Relaxed structures: Fm-3m ScS(100) on Fm-3m ThN(100)

1 cell of ScS(100) on 1 of ThN(100), with [01-1] along [011]; the film is strained by −0.9% and −0.9% in the plane and +0.5% along its normal. The learned potential PET-MAD placed the film on the substrate, for up to three pairs of terminations. DFT then relaxed up to 6 Å on each side of the interface, with the rest of the substrate held and the rest of the film rigid, and the same atoms of each slab alone.

The interface (5 N, 5 S, 5 Sc and 5 Th atoms), relaxed in r2SCAN+rVV10:
20
Lattice="3.649 0 0 0 3.649 0 0 0 38.4" pbc="T T F"
N 1.83 1.828 7.621
Th 0.003 3.646 7.553
N 0.003 0.001 9.931
Th 1.827 1.822 10.072
Th 0 0 12.576
N 1.825 1.825 12.576
Th 1.825 1.824 15.125
N 3.648 3.648 15.099
Th 3.648 3.649 17.59
N 1.823 1.823 17.782
Sc 1.823 1.824 19.985
S 3.648 3.648 20.427
S 1.823 1.823 22.901
Sc 3.648 3.647 22.993
Sc 1.823 1.823 25.553
S 3.648 3.647 25.553
S 1.823 1.818 28.1
Sc 0 3.643 28.187
Sc 1.823 1.817 30.565
S 3.647 3.642 30.884

The slab of Fm-3m ThN(100) alone (5 N and 5 Th atoms), relaxed in r2SCAN+rVV10:
10
Lattice="3.649 0 0 0 3.649 0 0 0 24" pbc="T T F"
N 1.83 1.828 7.048
Th 0.003 3.646 6.979
N 0.003 0.001 9.357
Th 1.827 1.822 9.499
Th 0 0 12.002
N 1.825 1.825 12.002
Th 1.824 1.824 14.509
N 0 0.001 14.68
N 1.824 1.825 17.046
Th 3.648 0 17.064

The strained slab of Fm-3m ScS(100) alone (5 S and 5 Sc atoms), relaxed in r2SCAN+rVV10:
10
Lattice="3.649 0 0 0 3.649 0 0 0 24" pbc="T T F"
S 3.648 3.645 6.629
Sc 1.823 1.821 6.991
Sc 3.648 3.646 9.328
S 1.823 1.822 9.46
S 3.648 0.001 12.004
Sc 1.823 1.825 12.004
S 1.822 1.821 14.55
Sc 0 3.646 14.637
Sc 1.823 1.82 17.015
S 3.647 3.644 17.334
